Relaxed point defects in InSbO4 (P21/c)

Each is one defect in a periodic cell, named by the atoms that it adds and removes. Nearby atoms may have rearranged, and its site needn't be the most stable one. Unless it was free, the lattice is the bulk crystal's, which may come from another functional.

Sb in place of one O atom (In12O47Sb13, charge +3), loosely relaxed in r2SCAN+rVV10:
72
Lattice="0 9.5718 0 7.777 4.7859 -5.2967 -9.4312 0 -5.2998" pbc="T T T"
O -2.849 12.789 -9.71
O 1.273 10.966 -8.87
O -4.353 6.129 -8.754
O -1.555 10.055 -8.568
Sb -2.411 4.889 -8.092
Sb 0.42 5.027 -7.994
In -2.571 7.857 -7.959
Sb 0.264 9.578 -7.935
In 3.03 11.951 -7.879
In -2.86 11.479 -7.788
O 1.902 8.816 -7.252
O -3.94 3.949 -7.237
O 1.827 13.529 -7.244
O -1.341 3.383 -7.09
O -4.004 8.926 -7.143
O -6.731 3.444 -7.039
O -0.766 8.096 -7.026
O -6.712 8.202 -7.025
O -2.404 6.21 -6.332
O -5.428 10.704 -6.31
O 0.262 10.662 -6.275
O 6.114 5.718 -6.183
O -5.474 5.791 -6.211
O 6.095 10.615 -6.174
O 0.435 5.826 -6.027
O 3.325 6.343 -5.991
O -8.222 6.386 -5.984
O -8.186 1.619 -5.919
O 3.28 11.186 -5.921
O -2.501 10.998 -5.839
Sb -0.917 2.405 -5.278
Sb -6.509 2.454 -5.323
In 2.09 4.717 -5.291
Sb 4.942 7.099 -5.281
Sb -6.593 7.182 -5.3
Sb -0.766 7.159 -5.265
In 2.041 9.596 -5.292
Sb 4.942 11.981 -5.287
In -3.789 4.958 -5.161
In -3.927 9.623 -5.11
O 6.599 7.929 -4.66
O 0.731 3.198 -4.632
O -4.906 3.32 -4.637
O -4.906 7.866 -4.609
O 0.763 8.105 -4.566
O -7.629 8.611 -4.46
O -2.031 3.803 -4.366
O -2.05 8.448 -4.428
O -7.667 3.727 -4.338
O 3.825 3.79 -4.335
O 3.8 8.497 -4.338
O -6.07 1.341 -3.721
O -0.737 6.158 -3.561
O -0.748 10.922 -3.565
O 4.949 10.898 -3.605
O 2.237 5.623 -3.379
O -3.464 5.648 -3.253
O 2.177 10.379 -3.328
O -3.475 0.803 -3.243
In 0.958 2.374 -2.656
In -4.577 2.515 -2.652
In 1.034 7.144 -2.698
Sb -1.854 9.521 -2.675
Sb 3.78 9.569 -2.659
Sb -1.829 4.802 -2.618
Sb 3.779 4.818 -2.626
O -0.183 3.995 -1.992
O -0.255 8.641 -2.036
O -2.902 3.413 -1.676
O -2.982 8.194 -1.697
In 0.196 9.427 -0.234
In 0.079 4.751 -0.069

Sb in place of one O atom (In12O47Sb13, charge +5), loosely relaxed in r2SCAN+rVV10:
72
Lattice="0 9.5718 0 7.777 4.7859 -5.2967 -9.4312 0 -5.2998" pbc="T T T"
O -2.871 12.936 -9.718
O 1.301 11.042 -8.869
O -4.282 6.067 -8.765
O 1.233 6.205 -8.798
O -1.488 10.118 -8.609
Sb -2.552 5.189 -8.12
In -2.453 8.149 -8.047
Sb 0.344 9.608 -7.964
Sb 0.445 4.663 -7.918
In 3.091 7.194 -7.898
In -2.702 11.661 -7.939
O 1.966 8.847 -7.289
O -1.062 3.542 -7.157
O -3.837 3.984 -7.236
O 1.981 13.479 -7.18
O -0.697 8.128 -7.052
O -4.036 8.867 -7.141
O -6.684 3.364 -7.025
O -6.724 8.227 -7.023
O -2.453 6.277 -6.353
O 0.308 10.662 -6.279
O 0.309 5.721 -6.245
O 6.097 5.749 -6.213
O -5.443 5.754 -6.19
O -5.516 10.596 -6.203
O 6.132 10.642 -6.2
O 3.326 6.344 -5.951
O -8.212 6.48 -5.968
O -2.459 11.139 -5.974
O 3.34 11.133 -5.955
O -8.261 1.621 -5.933
Sb -6.592 2.379 -5.28
Sb -0.848 2.402 -5.279
Sb -0.81 7.138 -5.329
Sb -6.535 7.205 -5.33
Sb 4.964 7.16 -5.332
In 2.071 9.564 -5.305
Sb 4.941 11.985 -5.288
In -3.796 4.774 -5.157
In 2.077 4.776 -5.249
In -3.811 9.654 -5.201
O 0.822 7.958 -4.689
O 6.635 7.951 -4.716
O -4.93 3.121 -4.602
O 0.776 3.221 -4.631
O -4.957 8.007 -4.575
O -2.027 8.486 -4.472
O -7.637 3.808 -4.395
O -1.99 3.79 -4.409
O -7.704 8.632 -4.369
O 3.807 3.772 -4.319
O 3.834 8.491 -4.322
O -0.709 6.125 -3.636
O -0.746 10.922 -3.596
O 5 10.94 -3.57
O 2.195 10.375 -3.356
O -3.506 0.811 -3.293
O -3.418 5.642 -3.341
O 2.255 5.625 -3.329
In 0.976 2.362 -2.672
In 1.028 7.174 -2.729
Sb -1.873 9.547 -2.698
Sb -1.818 4.793 -2.646
Sb 3.774 4.76 -2.597
In -4.636 7.138 -2.625
Sb 3.796 9.6 -2.648
O -0.247 8.682 -2.111
O -0.174 3.986 -2.028
O -2.934 3.421 -1.724
O -2.948 8.205 -1.704
In 0.155 9.425 -0.281
In 0.134 4.793 -0.143

Sb in place of one O atom (In12O47Sb13, charge -1), loosely relaxed in r2SCAN+rVV10:
72
Lattice="0 9.5718 0 7.777 4.7859 -5.2967 -9.4312 0 -5.2998" pbc="T T T"
In -1.666 9.557 -10.548
O -1.239 10.727 -8.844
O -1.369 5.545 -8.7
Sb 0.45 9.747 -8.107
Sb 0.247 4.753 -7.958
In -2.626 12.056 -7.973
In -2.933 6.698 -7.886
In 3.061 7.154 -7.933
O -3.942 3.998 -7.282
O 1.939 8.788 -7.263
O 1.845 13.465 -7.263
O -4.254 8.47 -7.218
O -6.722 3.416 -7.011
O -0.944 3.503 -6.985
O -6.862 8.357 -6.994
Sb -1.641 8.791 -6.998
O 4.721 13.132 -6.845
O 0.43 5.822 -6.272
O -5.337 5.897 -6.334
O -5.38 10.657 -6.277
O 0.497 10.832 -6.273
O -8.159 1.513 -6.021
O -8.068 6.268 -6.04
O 3.339 6.302 -6.021
O 3.348 11.085 -6.039
O -2.535 11.39 -5.952
O -2.392 6.034 -5.923
Sb -6.501 7.24 -5.395
Sb -6.57 2.364 -5.32
Sb -0.798 2.435 -5.294
In 2.084 4.747 -5.324
Sb 4.914 7.21 -5.328
In -3.689 9.632 -5.311
In 2.005 9.58 -5.296
Sb 4.893 11.932 -5.259
In -3.723 4.669 -5.231
Sb -0.813 7.074 -5.206
O -4.973 3.193 -4.583
O -4.959 8.129 -4.607
O 6.451 12.873 -4.583
O 0.742 3.321 -4.521
O -7.637 3.792 -4.468
O 0.827 7.995 -4.514
O 6.474 7.996 -4.545
O -7.691 8.465 -4.357
O 3.699 8.504 -4.38
O 3.665 3.609 -4.294
O -1.979 3.675 -4.251
O -2.147 8.294 -4.063
O 4.965 5.975 -3.739
O -6.157 6.142 -3.738
O -0.653 10.818 -3.664
O -6.411 1.323 -3.613
O -0.602 6.017 -3.559
O 5.122 10.849 -3.573
O -3.434 0.875 -3.362
O 2.27 5.606 -3.378
O 2.3 10.487 -3.395
O -3.413 5.621 -3.325
Sb 3.821 4.729 -2.653
In -4.533 7.272 -2.699
Sb 3.842 9.569 -2.681
In 0.977 2.377 -2.641
Sb -1.833 4.764 -2.604
In 1.023 7.148 -2.618
Sb -1.857 9.566 -2.613
O -0.253 3.902 -1.87
O -0.265 8.687 -1.921
O -3.03 3.467 -1.705
O -1.64 1.122 -0.985
O -1.659 5.881 -0.942
In 0.038 9.523 -0.032

Sb in place of one O atom (In12O47Sb13, charge +2, atomic moments summing to 0.8 μB), loosely relaxed in r2SCAN+rVV10:
72
Lattice="0 9.5718 0 7.777 4.7859 -5.2967 -9.4312 0 -5.2998" pbc="T T T"
O 1.36 6.21 -8.853
O 1.317 10.998 -8.877
O -1.457 10.216 -8.617
Sb -2.466 5.747 -8.142
In -2.482 8.417 -8.129
Sb 0.247 4.778 -7.885
Sb 0.352 9.591 -7.947
In -2.642 11.897 -7.929
In 3.081 11.957 -7.908
O -3.712 4.221 -7.371
O 1.979 8.821 -7.3
O 1.862 13.529 -7.259
O -4.137 8.686 -7.096
O -0.949 3.29 -7.012
O -6.628 3.364 -7.029
O -6.74 8.207 -7.048
O -0.731 8.159 -7.012
O -5.444 5.772 -6.222
O 6.069 5.777 -6.227
O -5.502 10.575 -6.2
O 0.34 10.565 -6.226
O 0.406 5.783 -6.083
O -2.327 6.154 -6.079
O 3.275 6.342 -5.989
O -8.18 6.418 -5.989
O -2.469 11.024 -6.016
O 3.317 11.12 -5.96
O -8.248 1.623 -5.921
Sb 4.896 7.168 -5.354
Sb -6.564 2.382 -5.28
In 2.079 4.707 -5.286
Sb -0.778 7.142 -5.271
Sb -6.535 7.21 -5.326
In 2.066 9.552 -5.297
Sb -0.847 11.905 -5.284
Sb 4.947 11.912 -5.289
In -3.755 4.81 -5.198
In -3.809 9.609 -5.199
O 6.504 8.113 -4.813
O -4.889 3.167 -4.673
O 0.794 3.143 -4.624
O -4.902 7.933 -4.595
O 0.809 8.026 -4.596
O 6.572 12.736 -4.569
O -1.999 3.719 -4.381
O -7.651 3.806 -4.393
O -2.003 8.487 -4.42
O 3.789 8.542 -4.358
O -7.652 8.585 -4.431
O 3.794 3.687 -4.317
O 4.937 6.114 -3.632
O -0.725 6.15 -3.555
O -0.732 10.887 -3.575
O 5.077 10.876 -3.515
O -3.483 0.788 -3.299
O 2.201 5.542 -3.331
O -3.454 5.635 -3.323
O 2.226 10.405 -3.348
In -4.694 2.376 -2.654
In 0.992 2.359 -2.66
Sb -1.844 4.763 -2.668
Sb 3.814 4.783 -2.653
In 1.029 7.149 -2.694
Sb -1.86 9.522 -2.659
Sb 3.799 9.585 -2.637
O -0.184 3.962 -2.057
O -0.233 8.688 -2.022
O -2.98 3.399 -1.767
O -2.978 8.187 -1.691
O -1.681 5.799 -0.944
In 0.133 4.791 -0.186
In 0.1 9.431 -0.142

Sb in place of one O atom (In12O47Sb13, charge +4, atomic moments summing to 0.8 μB), loosely relaxed in r2SCAN+rVV10:
72
Lattice="0 9.5718 0 7.777 4.7859 -5.2967 -9.4312 0 -5.2998" pbc="T T T"
O -2.869 12.884 -9.734
O 1.287 11.017 -8.859
O 1.383 6.195 -8.832
O -1.501 10.108 -8.581
Sb -2.576 5.24 -8.133
In -2.464 8.191 -8.014
Sb 0.344 4.767 -7.912
In 3.113 7.202 -7.909
Sb 0.343 9.588 -7.946
In -2.702 11.685 -7.894
In 3.09 11.943 -7.888
O -3.857 4.013 -7.252
O 1.97 8.838 -7.271
O 1.881 13.494 -7.21
O -1.11 3.429 -7.066
O -0.687 8.081 -7.052
O -4.09 8.787 -7.109
O -6.704 3.361 -7.014
O -6.746 8.215 -7.022
O -2.455 6.265 -6.33
O 0.287 10.612 -6.25
O 6.095 5.74 -6.189
O -5.469 5.753 -6.189
O -5.505 10.598 -6.208
O 6.107 10.611 -6.173
O 0.331 5.735 -6.11
O -8.213 6.429 -5.973
O -8.247 1.614 -5.902
O 3.313 6.326 -5.949
O -2.487 11.058 -5.939
O 3.318 11.145 -5.928
Sb -6.565 2.386 -5.269
Sb -0.878 2.39 -5.281
In 2.071 4.725 -5.262
Sb -0.799 7.141 -5.289
Sb 4.937 7.141 -5.307
Sb -6.557 7.197 -5.314
In 2.052 9.573 -5.285
Sb 4.94 11.968 -5.268
In -3.791 4.834 -5.152
In -3.849 9.621 -5.171
O 6.603 7.945 -4.683
O -4.91 3.176 -4.625
O 0.763 3.178 -4.616
O -4.935 7.938 -4.578
O 0.805 7.998 -4.637
O -2.033 8.474 -4.456
O -7.645 3.793 -4.376
O -2.011 3.788 -4.382
O -7.675 8.601 -4.408
O 3.801 3.752 -4.305
O 3.815 8.505 -4.324
O -0.745 6.146 -3.579
O -0.768 10.918 -3.574
O 5.061 6.083 -3.468
O 5.013 10.918 -3.541
O -3.515 0.782 -3.267
O -3.448 5.647 -3.296
O 2.214 5.59 -3.336
O 2.194 10.385 -3.335
In 0.951 2.351 -2.651
In 1.019 7.153 -2.709
Sb -1.877 9.537 -2.673
Sb -1.84 4.784 -2.627
Sb 3.744 4.758 -2.593
Sb 3.785 9.587 -2.636
O -0.252 8.673 -2.084
O -0.194 3.975 -2.008
O -2.938 3.403 -1.705
O -2.963 8.194 -1.685
In 0.175 9.403 -0.253
In 0.116 4.771 -0.12

Sb in place of one In atom (In11O48Sb13, charge +2), loosely relaxed in r2SCAN+rVV10:
72
Lattice="0 9.5718 0 7.777 4.7859 -5.2967 -9.4312 0 -5.2998" pbc="T T T"
O 1.303 6.128 -8.87
O 1.294 10.958 -8.894
O -1.496 5.573 -8.768
O -1.431 10.399 -8.655
Sb 0.182 9.57 -7.952
Sb -5.544 4.758 -7.944
Sb 0.184 4.779 -7.942
In -2.712 7.212 -7.921
In 3.065 7.194 -7.924
In -2.678 11.939 -7.93
O -3.934 3.926 -7.257
O 1.808 8.759 -7.251
O 1.798 13.511 -7.284
O -3.921 8.802 -7.245
O -6.73 3.396 -6.991
O -0.974 3.446 -7.044
O -6.678 8.203 -7.05
O -0.958 8.201 -7.028
O 0.322 5.828 -6.25
O -5.416 5.788 -6.227
O -5.454 10.609 -6.222
O 0.303 10.611 -6.237
O 6.079 10.638 -6.227
O 6.156 5.757 -6.119
O -8.247 1.455 -5.973
O -2.429 6.322 -6.021
O 3.343 6.315 -5.994
O -8.197 6.362 -6.011
O -2.449 11.144 -5.976
O 3.29 11.155 -6.014
Sb -6.564 2.387 -5.278
In -3.682 4.752 -5.301
In 2.06 4.757 -5.324
Sb -6.558 7.154 -5.345
Sb -0.828 7.176 -5.3
Sb 4.902 7.199 -5.253
In -3.716 9.595 -5.275
In 2.026 9.601 -5.298
Sb -0.828 11.962 -5.299
Sb 4.909 11.965 -5.32
O -4.945 3.197 -4.586
O 0.794 3.208 -4.623
O -4.998 8.037 -4.605
O 0.774 8.03 -4.579
O 6.541 7.991 -4.589
O 6.592 12.898 -4.626
O -7.812 8.595 -4.48
O -7.735 3.716 -4.373
O -1.959 3.741 -4.362
O 3.798 3.743 -4.377
O 3.76 8.565 -4.372
O -1.977 8.524 -4.349
O -0.697 6.151 -3.572
O -0.681 10.906 -3.554
O 5.075 10.956 -3.608
O 5.022 6.149 -3.549
O 2.266 5.55 -3.355
O -3.453 0.842 -3.317
O -3.463 5.593 -3.348
O 2.279 10.427 -3.342
In 1.022 2.414 -2.669
In 1.057 7.14 -2.678
In -4.721 7.157 -2.676
Sb -1.841 9.573 -2.658
Sb 3.889 9.595 -2.655
Sb -1.838 4.782 -2.647
O -0.223 3.954 -1.944
O -0.16 8.779 -1.831
O -2.949 3.394 -1.705
O -2.961 8.225 -1.728
In -0.001 4.784 -0.001
Sb -0.001 9.569 -0.001

Sb in place of one In atom (In11O48Sb13, charge +1, atomic moments summing to 0.9 μB), loosely relaxed in r2SCAN+rVV10:
72
Lattice="0 9.5718 0 7.777 4.7859 -5.2967 -9.4312 0 -5.2998" pbc="T T T"
O 1.315 6.133 -8.87
O 1.3 10.955 -8.886
O -1.477 5.584 -8.743
O -1.432 10.402 -8.652
Sb 0.184 9.57 -7.951
Sb -5.546 4.767 -7.943
Sb 0.194 4.782 -7.932
In -2.703 7.204 -7.928
In 3.063 7.193 -7.928
In -2.679 11.942 -7.932
O -3.932 3.93 -7.257
O 1.81 8.755 -7.25
O 1.807 13.509 -7.271
O -3.919 8.782 -7.247
O -6.724 3.407 -6.999
O -0.973 3.444 -7.035
O -6.679 8.203 -7.047
O -0.954 8.2 -7.028
O -5.414 5.795 -6.221
O 0.33 5.83 -6.234
O -5.446 10.608 -6.227
O 0.304 10.61 -6.236
O 6.075 10.628 -6.228
O 6.136 5.766 -6.138
O -8.235 1.471 -5.977
O -2.427 6.318 -6.02
O 3.333 6.317 -5.997
O -8.197 6.359 -6.007
O -2.453 11.143 -5.978
O 3.283 11.146 -6.009
Sb -6.558 2.393 -5.283
In -3.68 4.756 -5.303
In 2.062 4.76 -5.315
Sb -6.559 7.159 -5.335
Sb -0.828 7.176 -5.299
Sb 4.904 7.194 -5.264
In -3.718 9.592 -5.284
In 2.024 9.596 -5.296
Sb -0.828 11.962 -5.299
Sb 4.903 11.96 -5.316
O -4.938 3.207 -4.589
O 0.798 3.21 -4.622
O -4.988 8.036 -4.602
O 0.771 8.035 -4.579
O 6.542 7.994 -4.593
O 6.58 12.881 -4.622
O -7.792 8.587 -4.461
O -7.731 3.725 -4.372
O -1.96 3.743 -4.364
O 3.79 3.743 -4.372
O -1.986 8.523 -4.365
O 3.758 8.557 -4.378
O 5.023 6.149 -3.552
O -0.701 6.152 -3.571
O -0.683 10.908 -3.564
O 5.068 10.945 -3.6
O 2.263 5.57 -3.352
O -3.462 0.845 -3.329
O -3.465 5.598 -3.349
O 2.276 10.423 -3.342
In 1.024 2.411 -2.668
In 1.047 7.149 -2.672
In -4.718 7.159 -2.671
Sb -1.85 9.571 -2.667
Sb 3.89 9.585 -2.657
Sb -1.84 4.782 -2.648
O -0.223 3.95 -1.947
O -0.178 8.769 -1.856
O -2.956 3.398 -1.712
O -2.971 8.22 -1.729
In -0.001 4.783 -0.002
Sb -0.001 9.569 -0.002

In in place of one O atom (In13O47Sb12, charge +1), loosely relaxed in r2SCAN+rVV10:
72
Lattice="0 9.5718 0 7.777 4.7859 -5.2967 -9.4312 0 -5.2998" pbc="T T T"
O 1.292 6.226 -8.867
O 1.361 10.984 -8.898
O -1.416 5.543 -8.646
O -1.543 10.394 -8.626
Sb 0.581 9.342 -8.244
Sb 0.228 4.759 -7.957
In -2.648 12.097 -8.004
In -2.874 6.828 -7.902
In 3.096 7.179 -7.889
In 3.093 11.916 -7.923
O -3.88 4.058 -7.306
O 2.257 8.953 -7.275
O 1.872 13.547 -7.299
O -6.547 3.2 -7.189
O -3.796 8.76 -7.188
O -6.565 8.128 -7.099
O -0.909 3.381 -7.022
In -1.649 9.308 -6.799
O 0.33 5.795 -6.26
O -5.489 5.716 -6.215
O 6.048 5.754 -6.156
O -5.461 10.487 -6.209
O 6 10.56 -6.2
O 0.174 10.497 -6.073
O -8.203 1.552 -6.008
O -2.498 6.213 -5.971
O -8.246 6.441 -5.974
O -2.479 11.1 -5.976
O 3.289 6.391 -5.939
O 3.241 11.194 -5.938
Sb -6.556 2.337 -5.391
Sb -6.561 7.16 -5.352
Sb -0.797 2.422 -5.252
In -3.751 4.722 -5.26
In 2.063 4.789 -5.318
Sb -0.854 7.135 -5.289
Sb 4.948 7.182 -5.306
In 2.008 9.586 -5.259
In 7.709 9.592 -5.273
Sb 4.898 11.967 -5.299
In -3.956 9.642 -5.05
O -7.533 3.929 -4.827
O 6.538 12.792 -4.661
O -4.917 3.105 -4.638
O 0.827 3.23 -4.596
O -4.916 7.895 -4.626
O 0.848 7.94 -4.617
O 6.578 7.907 -4.504
O -1.967 3.751 -4.387
O 3.803 3.804 -4.428
O -7.63 8.575 -4.413
O 3.859 8.603 -4.426
O -2.043 8.613 -4.327
O -0.722 6.159 -3.576
O 4.875 6.168 -3.568
O -0.76 11.003 -3.496
O 5.028 10.995 -3.525
O 2.189 5.509 -3.304
O -3.444 5.583 -3.336
O 2.274 10.334 -3.301
O -3.493 0.848 -3.224
In 1.015 2.377 -2.657
Sb 3.835 4.726 -2.666
In 1.046 7.172 -2.671
Sb 3.95 9.554 -2.692
Sb -1.824 4.768 -2.647
Sb -1.838 9.573 -2.604
O -0.188 8.757 -1.992
O -0.183 3.999 -1.945
O -2.863 3.341 -1.75
O -2.967 8.171 -1.735
In 0.05 9.527 -0.038

In in place of one O atom (In13O47Sb12, charge +3), loosely relaxed in r2SCAN+rVV10:
72
Lattice="0 9.5718 0 7.777 4.7859 -5.2967 -9.4312 0 -5.2998" pbc="T T T"
O -2.845 12.848 -9.755
O 1.286 6.238 -8.8
O 1.23 11.053 -8.831
O -1.555 10.081 -8.542
In -2.467 5.153 -8.186
In -2.503 8.016 -7.964
Sb 0.264 4.77 -7.933
In 3.092 7.21 -7.907
Sb 0.297 9.594 -7.937
In -2.742 11.69 -7.869
In 3.057 11.926 -7.888
O 1.97 8.881 -7.295
O 1.855 13.534 -7.26
O -3.89 3.961 -7.234
O -1.022 3.358 -7.076
O -0.686 8.086 -7.056
O -4.067 8.835 -7.121
O -6.686 3.369 -7.035
O -6.737 8.203 -7.024
O -5.48 5.743 -6.187
O 6.093 5.723 -6.185
O -2.455 6.369 -6.238
O -5.518 10.588 -6.186
O 0.285 10.576 -6.21
O 6.084 10.605 -6.176
O 0.275 5.698 -6.149
O 3.303 6.346 -5.951
O -8.253 1.639 -5.911
O -8.242 6.465 -5.943
O -2.481 11.073 -5.919
O 3.301 11.156 -5.925
Sb -6.571 2.413 -5.272
Sb -0.856 2.381 -5.277
In 2.059 4.743 -5.289
Sb -0.829 7.134 -5.29
Sb 4.946 7.123 -5.285
Sb -6.546 7.186 -5.313
In 2.054 9.551 -5.284
Sb 4.94 11.976 -5.28
In -3.755 4.839 -5.203
In -3.837 9.618 -5.165
O 0.821 7.942 -4.656
O 6.607 7.954 -4.666
O -4.904 3.166 -4.616
O 0.79 3.176 -4.618
O -4.9 7.901 -4.593
O -7.63 3.847 -4.402
O -1.984 3.793 -4.395
O 3.817 3.779 -4.352
O -2 8.525 -4.439
O -7.622 8.637 -4.426
O 3.816 8.51 -4.326
O -0.747 6.153 -3.571
O 5.113 6.104 -3.49
O 4.987 10.931 -3.546
O -0.766 10.952 -3.544
O -3.527 0.786 -3.26
O -3.465 5.621 -3.305
O 2.255 5.583 -3.341
O 2.175 10.364 -3.327
In 1.027 7.122 -2.704
Sb -1.876 9.544 -2.669
In 0.973 2.383 -2.645
Sb -1.846 4.78 -2.631
Sb 3.817 4.758 -2.616
Sb 3.785 9.59 -2.635
O -0.235 8.679 -2.094
O -0.18 4.013 -2.001
O -2.927 3.384 -1.703
O -2.965 8.178 -1.709
In 0.197 9.402 -0.259
In 0.082 4.791 -0.082

In in place of one O atom (In13O47Sb12, charge +5), loosely relaxed in r2SCAN+rVV10:
72
Lattice="0 9.5718 0 7.777 4.7859 -5.2967 -9.4312 0 -5.2998" pbc="T T T"
O -2.804 12.93 -9.702
O -4.228 6.089 -8.764
O 1.214 6.265 -8.764
O 1.223 11.109 -8.831
O -1.525 10.094 -8.595
In -2.571 4.921 -8.119
In -2.55 7.901 -7.984
Sb 0.29 9.615 -7.962
Sb -5.628 4.741 -7.88
Sb 0.511 4.678 -7.912
In 3.102 7.239 -7.878
In -2.799 11.539 -7.894
O -1.059 3.603 -7.264
O 1.965 8.922 -7.314
O -4.002 3.813 -7.166
O -3.945 9.05 -7.193
O 2.045 13.492 -7.184
O -0.712 8.11 -7.09
O -6.735 3.373 -7.03
O -6.693 8.206 -7.03
O -2.39 6.269 -6.402
O 0.273 10.66 -6.262
O -5.461 5.744 -6.166
O 0.344 5.702 -6.224
O 6.108 5.716 -6.221
O -5.547 10.59 -6.193
O 6.121 10.659 -6.189
O 3.337 6.367 -5.95
O -8.288 1.632 -5.883
O -8.254 6.54 -5.947
O 3.325 11.149 -5.949
O -2.459 11.187 -5.926
Sb -0.801 7.137 -5.352
Sb -6.598 2.402 -5.278
Sb 4.992 7.135 -5.312
Sb -6.545 7.196 -5.324
In 2.068 9.573 -5.305
Sb 4.934 12.013 -5.31
Sb -0.836 2.407 -5.249
In -3.782 4.749 -5.194
In 2.098 4.79 -5.24
In -3.828 9.663 -5.186
O 0.847 7.941 -4.721
O 6.652 7.944 -4.693
O -4.924 3.109 -4.584
O 0.801 3.215 -4.631
O -4.946 7.982 -4.594
O -2.008 8.514 -4.502
O -1.961 3.819 -4.42
O -7.599 3.876 -4.429
O -7.658 8.725 -4.392
O 3.839 3.817 -4.35
O 3.849 8.498 -4.318
O -0.71 6.147 -3.64
O -0.756 10.958 -3.563
O 4.933 10.978 -3.607
O -3.418 5.628 -3.369
O -3.517 0.816 -3.287
O 2.29 5.626 -3.319
O 2.16 10.355 -3.337
In 1.043 7.159 -2.748
Sb -1.879 9.544 -2.712
Sb 3.785 9.605 -2.655
In 0.963 2.374 -2.642
Sb -1.81 4.81 -2.643
In -4.665 7.083 -2.63
O -0.234 8.68 -2.168
O -0.154 4.038 -2.019
O -2.901 3.418 -1.717
O -2.937 8.176 -1.742
In 0.195 9.377 -0.339
In 0.11 4.808 -0.102

In in place of one O atom (In13O47Sb12, charge +2, atomic moments summing to 0.8 μB), loosely relaxed in r2SCAN+rVV10:
72
Lattice="0 9.5718 0 7.777 4.7859 -5.2967 -9.4312 0 -5.2998" pbc="T T T"
O 1.313 6.196 -8.868
O -1.407 5.53 -8.649
O -1.456 10.376 -8.605
Sb 0.485 9.529 -8.173
Sb 0.238 4.749 -7.968
In -2.646 12.106 -8.003
In -2.868 6.809 -7.929
In 3.068 7.176 -7.894
O -3.877 4.065 -7.3
O 2.073 8.877 -7.264
O 1.881 13.548 -7.3
O -3.809 8.753 -7.179
O -6.597 3.272 -7.118
O -6.567 8.133 -7.112
O -0.9 3.365 -7.043
In -1.738 9.253 -6.74
O 0.328 5.774 -6.252
O -5.473 5.729 -6.208
O 6.059 5.771 -6.186
O -5.49 10.515 -6.23
O 0.196 10.498 -6.153
O 6.018 10.549 -6.199
O -8.217 1.588 -5.99
O -2.475 6.247 -5.978
O -8.218 6.408 -5.966
O -2.475 11.095 -5.989
O 3.267 11.169 -5.969
O 3.283 6.385 -5.949
Sb -6.57 2.358 -5.354
Sb -6.545 7.182 -5.366
Sb -0.793 2.428 -5.271
In -3.75 4.73 -5.261
In 2.083 4.771 -5.32
Sb -0.822 7.083 -5.258
Sb 4.94 7.178 -5.318
In 2.021 9.588 -5.252
In 7.721 9.567 -5.29
Sb 4.913 11.954 -5.301
In -4.015 9.71 -5.037
O 6.556 12.78 -4.664
O -4.902 3.09 -4.642
O 0.842 3.206 -4.617
O -7.579 3.892 -4.643
O -4.9 7.92 -4.638
O 0.839 7.941 -4.615
O 6.564 7.916 -4.506
O -1.956 3.759 -4.403
O 3.803 3.769 -4.406
O -7.626 8.579 -4.431
O -2.02 8.609 -4.388
O 3.849 8.598 -4.427
O -6.387 6.248 -3.594
O 4.875 6.157 -3.583
O -0.724 6.148 -3.545
O -0.731 10.974 -3.549
O 5.071 10.97 -3.528
O 2.191 5.508 -3.315
O -3.463 5.564 -3.334
O 2.29 10.36 -3.312
O -3.473 0.849 -3.221
In 1.023 2.377 -2.66
Sb 3.834 4.732 -2.659
In 1.051 7.16 -2.658
Sb 3.951 9.557 -2.697
Sb -1.839 4.753 -2.642
In -4.637 7.174 -2.644
Sb -1.816 9.569 -2.63
O -0.205 3.966 -1.95
O -0.17 8.762 -2.003
O -2.923 3.363 -1.75
O -2.934 8.168 -1.745
In 0.049 9.539 -0.047

In in place of one O atom (In13O47Sb12, charge +4, atomic moments summing to 0.8 μB), loosely relaxed in r2SCAN+rVV10:
72
Lattice="0 9.5718 0 7.777 4.7859 -5.2967 -9.4312 0 -5.2998" pbc="T T T"
O -2.813 12.881 -9.732
O -4.259 6.118 -8.762
O 1.246 6.269 -8.782
O 1.218 11.098 -8.828
O -1.541 10.083 -8.576
In -2.494 4.999 -8.155
In -2.542 7.908 -7.982
Sb 0.287 9.606 -7.957
Sb 0.406 4.723 -7.929
In 3.101 7.233 -7.899
In -2.787 11.588 -7.879
In 3.091 11.897 -7.92
O 1.974 8.919 -7.321
O -1.022 3.447 -7.173
O -3.939 3.88 -7.208
O -3.949 9.035 -7.192
O 1.975 13.531 -7.238
O -6.695 3.361 -7.055
O -0.699 8.082 -7.096
O -6.668 8.178 -7.047
O -2.428 6.311 -6.318
O -5.475 5.726 -6.171
O 0.293 5.684 -6.191
O 6.096 5.713 -6.203
O -5.557 10.572 -6.182
O 0.272 10.61 -6.238
O 6.103 10.635 -6.185
O 3.319 6.374 -5.954
O -8.253 6.527 -5.95
O -8.279 1.656 -5.899
O -2.473 11.152 -5.912
O 3.308 11.175 -5.94
Sb -6.584 2.417 -5.285
Sb -0.838 2.413 -5.284
In 2.089 4.773 -5.268
Sb -0.812 7.142 -5.33
Sb 4.976 7.135 -5.304
Sb -6.54 7.189 -5.323
In 2.066 9.571 -5.305
Sb 4.943 12.007 -5.307
In -3.76 4.788 -5.204
In -3.832 9.653 -5.18
O 0.847 7.936 -4.71
O 6.641 7.948 -4.693
O -4.9 3.124 -4.615
O 0.814 3.192 -4.64
O -4.901 7.927 -4.621
O -1.997 8.531 -4.485
O -1.95 3.829 -4.422
O 3.858 3.835 -4.375
O -7.595 3.885 -4.435
O -7.62 8.697 -4.426
O 3.844 8.518 -4.334
O -0.723 6.168 -3.61
O -0.767 10.974 -3.564
O 4.931 10.988 -3.585
O -3.523 0.801 -3.273
O -3.434 5.627 -3.345
O 2.279 5.608 -3.335
O 2.152 10.339 -3.327
In 0.969 2.382 -2.653
In 1.05 7.155 -2.738
Sb -1.869 9.553 -2.703
Sb 3.79 9.606 -2.654
Sb -1.817 4.804 -2.644
Sb 3.82 4.756 -2.607
O -0.217 8.7 -2.144
O -0.152 4.042 -2.02
O -2.901 3.403 -1.72
O -2.934 8.174 -1.745
In 0.193 9.405 -0.303
In 0.099 4.808 -0.096
